Relaxed surfaces of CV2Ag6 (P-3m1)

Miller indices refer to the conventional cell with roughly a = 2.9 Å, c = 18.6 Å. A slab's termination, or an adsorbate's site, needn't be the most stable one. Unless it was free, the lattice is the bulk crystal's, which may come from another functional.

A (01-13) slab (24 Ag, 4 C and 8 V atoms), relaxed in r2SCAN:
36
Lattice="2.9128 0 0 -1.4564 20.097 0 0 0 22.3209" pbc="T T F"
Ag 1.457 14.442 7.384
Ag 0 11.921 7.524
V -0.001 16.903 7.52
C 1.456 18.234 7.498
Ag 1.456 9.419 7.624
Ag 0 6.916 7.731
Ag 1.456 4.398 7.874
Ag -0.001 1.857 7.98
V 0 19.474 8.049
V 1.456 17.822 9.582
Ag 0.001 15.338 9.745
Ag 1.457 12.85 9.849
Ag 0 10.359 9.95
Ag 1.456 7.859 10.047
C 0 19.143 10.008
Ag 0 5.345 10.159
Ag 1.456 2.813 10.298
V 0 0.356 10.367
Ag 1.457 16.334 12.023
V 0 18.791 11.954
Ag 0 13.802 12.162
C 0 0.004 12.313
Ag 1.457 11.288 12.274
Ag 0 8.788 12.371
Ag 1.456 6.297 12.472
Ag -0.001 3.809 12.575
V 1.456 1.325 12.739
Ag 0.001 17.29 14.341
V 1.456 19.77 14.272
Ag 1.457 14.749 14.446
Ag 0 12.231 14.59
Ag 1.456 9.728 14.696
C 1.457 0.913 14.823
V 0.001 2.245 14.801
Ag 0 7.226 14.797
Ag 1.456 4.705 14.937

A (01-13) slab with O added as an adsorbate (72 Ag, 12 C, 1 O and 24 V atoms), relaxed in r2SCAN with the first 54 atoms held:
109
Lattice="8.7384 0 0 -1.4564 20.097 0 0 0 22.3209" pbc="T T F"
Ag 1.457 14.442 6.134
Ag 4.37 14.442 6.134
Ag 7.283 14.442 6.134
C 1.456 18.234 6.248
C 4.369 18.234 6.248
C 7.282 18.234 6.248
Ag 0 11.921 6.274
Ag 2.913 11.921 6.274
Ag 5.826 11.921 6.274
V -0.001 16.903 6.27
V 2.912 16.903 6.27
V 5.825 16.903 6.27
Ag 1.456 9.419 6.374
Ag 4.369 9.419 6.374
Ag 7.282 9.419 6.374
Ag 0 6.916 6.481
Ag 2.912 6.916 6.481
Ag 5.825 6.916 6.481
Ag 1.456 4.398 6.624
Ag 4.369 4.398 6.624
Ag 7.282 4.398 6.624
Ag -0.001 1.857 6.73
Ag 2.912 1.857 6.73
Ag 5.825 1.857 6.73
V 0 19.474 6.799
V 2.913 19.474 6.799
V 5.826 19.474 6.799
V 1.456 17.822 8.332
V 4.369 17.822 8.332
V 7.282 17.822 8.332
Ag 0.001 15.338 8.495
Ag 2.913 15.338 8.495
Ag 5.826 15.338 8.495
Ag 1.457 12.85 8.599
Ag 4.37 12.85 8.599
Ag 7.282 12.85 8.599
Ag 0 10.359 8.7
Ag 2.913 10.359 8.7
Ag 5.826 10.359 8.7
Ag 1.456 7.859 8.797
Ag 4.369 7.859 8.797
Ag 7.282 7.859 8.797
C 0 19.143 8.758
C 2.913 19.143 8.758
C 5.825 19.143 8.758
Ag 0 5.345 8.909
Ag 2.912 5.345 8.909
Ag 5.825 5.345 8.909
Ag 1.456 2.813 9.048
Ag 4.368 2.813 9.048
Ag 7.281 2.813 9.048
V 0 0.356 9.117
V 2.913 0.356 9.117
V 5.826 0.356 9.117
V -0.002 18.792 10.697
V 2.91 18.792 10.707
V 5.824 18.789 10.707
Ag 1.458 16.333 10.774
Ag 4.367 16.33 10.77
Ag 7.281 16.335 10.775
Ag 0 13.806 10.912
Ag 2.912 13.804 10.912
Ag 5.826 13.808 10.911
Ag 1.456 11.297 11.022
Ag 4.374 11.298 11.02
Ag 7.277 11.298 11.02
C 2.916 0.014 11.059
C 8.732 0.013 11.059
Ag -0.002 8.807 11.104
Ag 2.914 8.807 11.104
Ag 5.825 8.783 11.122
C 4.367 20.094 11.067
Ag 1.455 6.293 11.197
Ag 4.361 6.293 11.211
Ag 7.29 6.293 11.212
Ag 5.825 3.806 11.292
Ag -0.004 3.753 11.39
Ag 2.914 3.753 11.389
V 1.454 1.304 11.54
V 4.389 1.318 11.519
V 7.257 1.316 11.521
V 1.52 19.69 12.994
V 4.366 19.725 13.037
V 7.213 19.689 12.995
Ag -0.001 17.25 13.082
Ag 2.92 17.248 13.097
Ag 5.815 17.248 13.097
Ag 1.456 14.734 13.203
Ag 4.368 14.733 13.201
Ag 7.28 14.74 13.203
Ag -0.005 12.24 13.339
Ag 2.915 12.236 13.34
Ag 5.826 12.236 13.339
Ag 4.375 9.748 13.44
Ag 7.275 9.748 13.439
Ag 1.454 9.76 13.438
C 1.454 0.673 13.525
V 5.824 2.203 13.506
Ag 5.824 7.239 13.543
Ag -0.028 7.295 13.519
Ag 2.938 7.296 13.519
C 4.353 0.884 13.59
C 7.292 0.882 13.592
Ag 4.403 4.71 13.639
Ag 7.244 4.71 13.64
Ag 1.456 4.948 13.618
V 0.152 2.137 13.75
V 2.753 2.139 13.75
O 1.453 3.005 14.741
